Relaxed structures: P6/mmm MgB2(10-11) on Fm-3m SrS(100)

4 cells of MgB2(10-11) on 3 of SrS(100), with [1-210] along [001]; the film is strained by +3.0% and −1.8% in the plane and −0.7% along its normal. The learned potential PET-MAD placed the film on the substrate, for up to three pairs of terminations. DFT then relaxed up to 6 Å on each side of the interface, with the rest of the substrate held and the rest of the film rigid, and the same atoms of each slab alone.

The interface (48 B, 24 Mg, 18 S and 18 Sr atoms), relaxed in r2SCAN+rVV10:
108
Lattice="4.2603 4.2603 0 -8.5205 4.2603 0 0 0 43.2" pbc="T T F"
S 0.004 0.003 7.271
Sr -2.126 2.133 7.317
S -4.257 4.264 7.271
S 0.004 4.264 7.271
Sr -6.387 6.393 7.317
Sr -2.126 6.393 7.317
Sr 0.005 0.004 10.259
S -2.127 2.134 10.274
S 2.133 2.134 10.274
Sr -4.255 4.264 10.259
Sr 0.005 4.264 10.259
S -2.127 6.395 10.274
S 0 0 13.281
Sr -2.13 2.13 13.281
Sr 2.13 2.13 13.281
S -4.26 4.26 13.281
S 0 4.26 13.281
Sr -2.13 6.39 13.281
Sr 0 0 16.293
S -2.13 2.13 16.293
S 2.13 2.13 16.293
Sr -4.26 4.26 16.293
Sr 0 4.26 16.293
S -2.13 6.39 16.293
S -0.028 0.026 19.305
Sr -2.124 2.122 19.255
Sr 2.112 2.146 19.273
S -4.232 4.231 19.343
S -0.032 4.29 19.327
Sr -2.154 6.413 19.314
S 2.034 2.22 22.094
Sr -4.421 4.422 22.343
S -2.101 6.361 22.264
Sr -0.034 4.29 22.373
Sr -4.166 8.421 22.458
S -2.003 1.995 23.139
B -2.726 2.716 24.894
Mg -2.231 6.479 24.996
B -6.854 4.742 25.119
B -4.746 6.837 25.117
B -0.458 4.709 25.178
Mg -0.056 2.239 25.3
Mg 2.012 4.307 25.304
B -1.914 4.037 25.54
Mg -4.416 4.407 25.488
B 0.209 6.166 25.541
B -3.982 8.229 25.495
B -6.136 6.125 25.63
B -0.578 0.571 27.072
B -4.822 2.653 27.076
B 1.575 2.676 27.113
B -2.66 4.81 27.08
Mg -2.326 2.318 27.407
Mg -6.586 4.418 27.466
Mg -0.191 4.441 27.495
Mg -4.428 6.577 27.466
B 0.157 1.963 27.744
B 2.288 4.093 27.745
B -4.084 4.071 27.773
B -1.966 6.214 27.764
B -0.628 2.741 29.174
B -4.87 4.862 29.179
B 1.51 4.881 29.177
B -2.74 6.992 29.168
Mg -0.286 0.277 29.527
Mg -4.539 2.4 29.528
Mg 1.845 2.406 29.533
Mg -2.409 4.528 29.527
B -2.078 2.068 29.879
B -6.339 4.198 29.879
B 0.052 4.198 29.879
B -4.208 6.328 29.879
B -2.854 2.843 31.279
B -7.114 4.973 31.279
B -0.724 4.973 31.279
B -4.984 7.103 31.279
Mg -0.377 2.499 31.605
Mg -4.637 4.63 31.605
Mg 1.753 4.63 31.605
Mg -2.507 6.76 31.605
B -0.055 0.046 31.967
B -4.315 2.176 31.967
B 2.075 2.176 31.967
B -2.185 4.306 31.967
B -0.829 0.821 33.383
B -5.089 2.951 33.383
B 1.301 2.951 33.383
B -2.959 5.081 33.383
Mg -2.609 2.603 33.63
Mg -6.87 4.733 33.63
Mg -0.479 4.733 33.63
Mg -4.74 6.863 33.63
B -0.104 2.227 34.061
B -4.364 4.357 34.061
B 2.026 4.357 34.061
B -2.234 6.487 34.061
B -0.896 3.022 35.602
B -5.156 5.152 35.602
B 1.234 5.152 35.602
B -3.026 7.282 35.602
Mg -0.547 0.539 35.831
Mg -4.807 2.67 35.831
Mg 1.583 2.67 35.831
Mg -2.677 4.8 35.831
B -2.288 2.284 35.961
B -6.548 4.414 35.961
B -0.157 4.414 35.961
B -4.418 6.544 35.961

The strained slab of P6/mmm MgB2(10-11) alone (48 B and 24 Mg atoms), relaxed in r2SCAN+rVV10:
72
Lattice="4.2603 4.2603 0 -8.5205 4.2603 0 0 0 24" pbc="T T F"
B -2.682 2.68 6.554
B -6.943 4.811 6.554
B -0.552 4.81 6.554
B -4.813 6.941 6.554
Mg -0.163 2.289 6.723
Mg -4.423 4.419 6.723
Mg 1.968 4.419 6.723
Mg -2.293 6.549 6.723
B -1.933 4.058 6.906
B -6.193 6.188 6.906
B 0.197 6.188 6.907
B -4.063 8.318 6.906
B -0.595 0.589 8.513
B -4.855 2.719 8.514
B 1.535 2.719 8.513
B -2.725 4.849 8.513
Mg -2.341 2.336 8.907
Mg -6.602 4.466 8.907
Mg -0.211 4.466 8.907
Mg -4.471 6.596 8.907
B 0.139 1.984 9.16
B -4.121 4.114 9.16
B 2.27 4.114 9.16
B -1.991 6.244 9.16
B -0.647 2.773 10.605
B -4.907 4.903 10.605
B 1.483 4.903 10.605
B -2.777 7.034 10.605
Mg -0.308 0.302 10.958
Mg -4.568 2.432 10.958
Mg 1.822 2.432 10.958
Mg -2.438 4.562 10.958
B -2.102 2.096 11.301
B -6.363 4.226 11.301
B 0.028 4.226 11.301
B -4.232 6.356 11.301
B -2.878 2.871 12.702
B -7.138 5.001 12.702
B -0.748 5.001 12.702
B -5.008 7.131 12.702
Mg -0.401 2.527 13.027
Mg -4.661 4.657 13.027
Mg 1.729 4.657 13.027
Mg -2.531 6.788 13.027
B -0.079 0.074 13.39
B -4.339 2.204 13.39
B 2.051 2.204 13.39
B -2.209 4.334 13.39
B -0.853 0.849 14.806
B -5.113 2.979 14.806
B 1.277 2.979 14.806
B -2.983 5.109 14.806
Mg -2.633 2.631 15.053
Mg -6.894 4.761 15.053
Mg -0.503 4.761 15.053
Mg -4.764 6.891 15.053
B -0.128 2.255 15.484
B -4.388 4.385 15.484
B 2.002 4.385 15.484
B -2.258 6.515 15.484
B -0.92 3.05 17.025
B -5.18 5.18 17.025
B 1.21 5.18 17.025
B -3.05 7.31 17.025
Mg -0.571 0.567 17.254
Mg -4.831 2.697 17.254
Mg 1.559 2.698 17.254
Mg -2.701 4.828 17.254
B -2.312 2.312 17.384
B -6.572 4.442 17.384
B -0.181 4.442 17.384
B -4.442 6.572 17.384
